Relaxed structures from a DFT study of CH3NC(CH3)O adsorbed on Ru(10-11)

They can include metastable forms and reference structures, such as a clean host or a free molecule. Learned potentials proposed many of the starting structures, and made any amorphous part.

A slab (C3H6NORu56), relaxed in rev-vdW-DF2 with the first 28 atoms held:
67
Lattice="9.7555 0 0 -4.8777 9.4871 0 0 0 25" pbc="T T F"
Ru 3.493 0 6
Ru 8.371 1.355 6
Ru 3.493 2.711 6
Ru -1.385 4.066 6
Ru 3.493 5.421 6
Ru -1.385 6.777 6
Ru 3.493 8.132 6
Ru 0.866 0 6.343
Ru 5.743 1.355 6.343
Ru 0.866 2.711 6.343
Ru 5.744 4.066 6.343
Ru 0.866 5.421 6.343
Ru 5.744 6.777 6.343
Ru 0.866 8.132 6.343
Ru 7.241 0 8.058
Ru 2.363 1.355 8.058
Ru 7.241 2.711 8.058
Ru 2.363 4.066 8.058
Ru -2.515 5.421 8.058
Ru 2.363 6.777 8.058
Ru -2.515 8.132 8.058
Ru 4.614 0 8.401
Ru -0.264 1.355 8.401
Ru 4.614 2.711 8.401
Ru -0.264 4.066 8.401
Ru 4.614 5.421 8.401
Ru -0.264 6.777 8.401
Ru 4.614 8.132 8.401
Ru 6.104 1.364 10.142
Ru 1.229 2.72 10.149
Ru 6.104 6.784 10.149
Ru 1.228 8.141 10.148
Ru 1.229 0.013 10.153
Ru 6.111 4.075 10.154
Ru 1.228 5.427 10.152
Ru 8.349 0.017 10.495
Ru 3.491 1.36 10.479
Ru 8.333 2.717 10.518
Ru 3.492 4.076 10.479
Ru -1.407 5.417 10.496
Ru 3.48 6.787 10.484
Ru -1.398 8.134 10.482
Ru 5.022 0.001 12.135
Ru 0.162 1.365 12.145
Ru 5.007 2.712 12.131
Ru 0.166 4.07 12.142
Ru 5.022 5.433 12.141
Ru 0.133 6.778 12.144
Ru 5.014 8.145 12.144
Ru 2.358 0.003 12.427
Ru 2.362 2.718 12.425
Ru 2.359 5.434 12.427
Ru -2.532 6.806 12.424
Ru 2.349 8.118 12.424
Ru 7.259 1.349 12.521
Ru 7.266 4.079 12.512
O 7.369 3.826 14.526
N 7.418 1.538 14.569
H 2.936 8.976 14.777
C 7.392 2.717 15.178
C 7.449 0.328 15.393
H 6.442 0.071 15.759
H 8.136 0.429 16.247
C 7.392 2.848 16.678
H 7.263 3.902 16.94
H 6.582 2.256 17.13
H 8.342 2.489 17.102

A slab (C3H6NORu56), relaxed in rev-vdW-DF2 with the first 28 atoms held:
67
Lattice="9.7555 0 0 -4.8777 9.4871 0 0 0 25" pbc="T T F"
Ru 3.493 0 6
Ru 8.371 1.355 6
Ru 3.493 2.711 6
Ru -1.385 4.066 6
Ru 3.493 5.421 6
Ru -1.385 6.777 6
Ru 3.493 8.132 6
Ru 0.866 0 6.343
Ru 5.743 1.355 6.343
Ru 0.866 2.711 6.343
Ru 5.744 4.066 6.343
Ru 0.866 5.421 6.343
Ru 5.744 6.777 6.343
Ru 0.866 8.132 6.343
Ru 7.241 0 8.058
Ru 2.363 1.355 8.058
Ru 7.241 2.711 8.058
Ru 2.363 4.066 8.058
Ru -2.515 5.421 8.058
Ru 2.363 6.777 8.058
Ru -2.515 8.132 8.058
Ru 4.614 0 8.401
Ru -0.264 1.355 8.401
Ru 4.614 2.711 8.401
Ru -0.264 4.066 8.401
Ru 4.614 5.421 8.401
Ru -0.264 6.777 8.401
Ru 4.614 8.132 8.401
Ru 6.101 1.367 10.149
Ru 6.103 4.081 10.111
Ru 6.116 6.776 10.13
Ru 1.221 0.004 10.153
Ru 1.215 2.734 10.165
Ru 1.219 5.429 10.167
Ru 1.216 8.133 10.16
Ru 8.346 0 10.478
Ru 3.469 1.363 10.48
Ru 8.346 2.723 10.496
Ru 3.471 4.071 10.472
Ru -1.408 5.418 10.495
Ru 3.472 6.785 10.476
Ru -1.407 8.134 10.491
Ru 5.003 0.017 12.135
Ru 0.138 1.343 12.13
Ru 5.025 2.727 12.138
Ru 5.04 5.419 12.135
Ru 5.034 8.128 12.142
Ru 0.138 4.064 12.235
Ru 0.164 6.796 12.173
Ru 2.341 0.027 12.425
Ru 7.209 1.334 12.416
Ru 2.374 2.706 12.428
Ru 2.421 5.421 12.431
Ru 2.372 8.154 12.421
Ru 7.183 4.048 12.524
Ru -2.57 6.799 12.507
O -1.015 6.52 13.945
N -1.094 4.173 14.024
C -0.46 5.36 14.305
H 8.354 2.183 14.623
C -0.973 3.107 15.039
H 0.076 2.904 15.302
C 0.521 5.488 15.442
H 1.035 6.453 15.358
H 1.262 4.68 15.451
H -1.541 3.393 15.94
H -0.035 5.471 16.397

A slab (C3H6NORu56), relaxed in rev-vdW-DF2 with the first 28 atoms held:
67
Lattice="9.7555 0 0 -4.8777 9.4871 0 0 0 25" pbc="T T F"
Ru 3.493 0 6
Ru 8.371 1.355 6
Ru 3.493 2.711 6
Ru -1.385 4.066 6
Ru 3.493 5.421 6
Ru -1.385 6.777 6
Ru 3.493 8.132 6
Ru 0.866 0 6.343
Ru 5.743 1.355 6.343
Ru 0.866 2.711 6.343
Ru 5.744 4.066 6.343
Ru 0.866 5.421 6.343
Ru 5.744 6.777 6.343
Ru 0.866 8.132 6.343
Ru 7.241 0 8.058
Ru 2.363 1.355 8.058
Ru 7.241 2.711 8.058
Ru 2.363 4.066 8.058
Ru -2.515 5.421 8.058
Ru 2.363 6.777 8.058
Ru -2.515 8.132 8.058
Ru 4.614 0 8.401
Ru -0.264 1.355 8.401
Ru 4.614 2.711 8.401
Ru -0.264 4.066 8.401
Ru 4.614 5.421 8.401
Ru -0.264 6.777 8.401
Ru 4.614 8.132 8.401
Ru 1.236 0.017 10.128
Ru 1.228 2.713 10.111
Ru 1.221 5.426 10.149
Ru 6.097 1.361 10.168
Ru 6.092 4.058 10.164
Ru 6.101 6.789 10.153
Ru 1.218 8.147 10.161
Ru 8.35 0.004 10.474
Ru 3.469 1.368 10.495
Ru 8.35 2.719 10.474
Ru 3.472 4.064 10.502
Ru -1.413 5.424 10.481
Ru 3.472 6.786 10.479
Ru -1.408 8.14 10.487
Ru 0.16 1.368 12.135
Ru 0.151 4.062 12.139
Ru 5.016 5.445 12.133
Ru 0.129 6.77 12.132
Ru 5.033 8.149 12.14
Ru 5.016 2.722 12.234
Ru 0.163 9.476 12.174
Ru 7.299 1.365 12.431
Ru 7.25 4.082 12.426
Ru 2.33 5.457 12.418
Ru -2.535 6.764 12.424
Ru 2.375 8.123 12.423
Ru 2.309 2.747 12.524
Ru -2.577 9.483 12.508
O 3.853 0.257 13.942
N 3.791 2.603 14.025
C 4.415 1.411 14.308
H 3.504 4.597 14.614
C 3.913 3.669 15.04
H 4.961 3.858 15.317
H 5.898 0.305 15.364
C 5.392 1.274 15.446
H 6.142 2.074 15.457
H 3.329 3.393 15.934
H 4.836 1.296 16.4

A slab (C3H6NORu56), relaxed in rev-vdW-DF2 with the first 28 atoms held:
67
Lattice="9.7555 0 0 -4.8777 9.4871 0 0 0 25" pbc="T T F"
Ru 3.493 0 6
Ru 8.371 1.355 6
Ru 3.493 2.711 6
Ru -1.385 4.066 6
Ru 3.493 5.421 6
Ru -1.385 6.777 6
Ru 3.493 8.132 6
Ru 0.866 0 6.343
Ru 5.743 1.355 6.343
Ru 0.866 2.711 6.343
Ru 5.744 4.066 6.343
Ru 0.866 5.421 6.343
Ru 5.744 6.777 6.343
Ru 0.866 8.132 6.343
Ru 7.241 0 8.058
Ru 2.363 1.355 8.058
Ru 7.241 2.711 8.058
Ru 2.363 4.066 8.058
Ru -2.515 5.421 8.058
Ru 2.363 6.777 8.058
Ru -2.515 8.132 8.058
Ru 4.614 0 8.401
Ru -0.264 1.355 8.401
Ru 4.614 2.711 8.401
Ru -0.264 4.066 8.401
Ru 4.614 5.421 8.401
Ru -0.264 6.777 8.401
Ru 4.614 8.132 8.401
Ru 1.234 0.003 10.123
Ru 6.102 4.076 10.149
Ru 6.103 6.793 10.118
Ru 6.106 1.354 10.154
Ru 1.222 2.711 10.15
Ru 1.215 5.436 10.161
Ru 1.215 8.139 10.168
Ru 8.355 0.006 10.479
Ru 3.482 1.362 10.492
Ru 8.346 2.716 10.48
Ru 3.466 4.075 10.477
Ru -1.407 5.432 10.49
Ru 3.462 6.78 10.475
Ru -1.414 8.139 10.491
Ru 0.166 1.343 12.142
Ru 5.021 2.734 12.124
Ru 0.137 4.059 12.137
Ru 5.022 5.427 12.136
Ru 5.01 8.139 12.132
Ru 5.025 0.013 12.189
Ru 0.147 6.793 12.19
Ru 7.26 1.368 12.426
Ru 2.339 2.744 12.417
Ru 7.224 4.051 12.419
Ru 2.364 5.423 12.425
Ru 2.391 8.141 12.437
Ru -2.601 6.737 12.503
Ru 2.335 0.033 12.58
O -1.086 7.063 13.92
N -0.941 9.425 13.977
C -1.625 8.255 14.297
H 4.455 1.884 14.571
C 4.098 0.952 15.033
H -3.021 7.222 15.536
H 3.154 1.158 15.559
C -2.442 8.153 15.564
H -3.139 8.993 15.674
H 4.855 0.602 15.756
H -1.772 8.121 16.442

A slab (C3H6NORu56), relaxed in rev-vdW-DF2 with the first 28 atoms held:
67
Lattice="9.7555 0 0 -4.8777 9.4871 0 0 0 25" pbc="T T F"
Ru 3.493 0 6
Ru 8.371 1.355 6
Ru 3.493 2.711 6
Ru -1.385 4.066 6
Ru 3.493 5.421 6
Ru -1.385 6.777 6
Ru 3.493 8.132 6
Ru 0.866 0 6.343
Ru 5.743 1.355 6.343
Ru 0.866 2.711 6.343
Ru 5.744 4.066 6.343
Ru 0.866 5.421 6.343
Ru 5.744 6.777 6.343
Ru 0.866 8.132 6.343
Ru 7.241 0 8.058
Ru 2.363 1.355 8.058
Ru 7.241 2.711 8.058
Ru 2.363 4.066 8.058
Ru -2.515 5.421 8.058
Ru 2.363 6.777 8.058
Ru -2.515 8.132 8.058
Ru 4.614 0 8.401
Ru -0.264 1.355 8.401
Ru 4.614 2.711 8.401
Ru -0.264 4.066 8.401
Ru 4.614 5.421 8.401
Ru -0.264 6.777 8.401
Ru 4.614 8.132 8.401
Ru 6.099 1.36 10.149
Ru 1.237 5.438 10.128
Ru 1.228 8.134 10.111
Ru 1.223 2.723 10.154
Ru 6.096 4.08 10.161
Ru 6.097 6.782 10.168
Ru -3.664 9.479 10.164
Ru 3.465 1.358 10.481
Ru 8.349 2.72 10.479
Ru 3.47 4.075 10.486
Ru -1.405 5.426 10.474
Ru 3.469 6.789 10.495
Ru -1.406 8.14 10.473
Ru 3.472 9.485 10.502
Ru 0.138 1.379 12.133
Ru 5.006 2.704 12.132
Ru 0.155 4.083 12.14
Ru 0.161 6.789 12.135
Ru 0.151 9.483 12.139
Ru 5.041 5.41 12.173
Ru 5.017 8.143 12.235
Ru 2.373 0.017 12.426
Ru 7.208 1.391 12.418
Ru 2.343 2.698 12.424
Ru 7.253 4.057 12.423
Ru -2.456 6.786 12.431
Ru 2.302 5.418 12.508
Ru 2.309 8.168 12.525
O 3.857 5.681 13.941
N 3.792 8.027 14.024
C 4.422 6.836 14.3
H 8.363 0.527 14.624
C 3.915 9.091 15.04
H 5.912 5.733 15.349
H 4.964 9.295 15.302
C 5.403 6.7 15.436
H -3.606 7.503 15.447
H 3.349 8.804 15.942
H 4.849 6.717 16.392
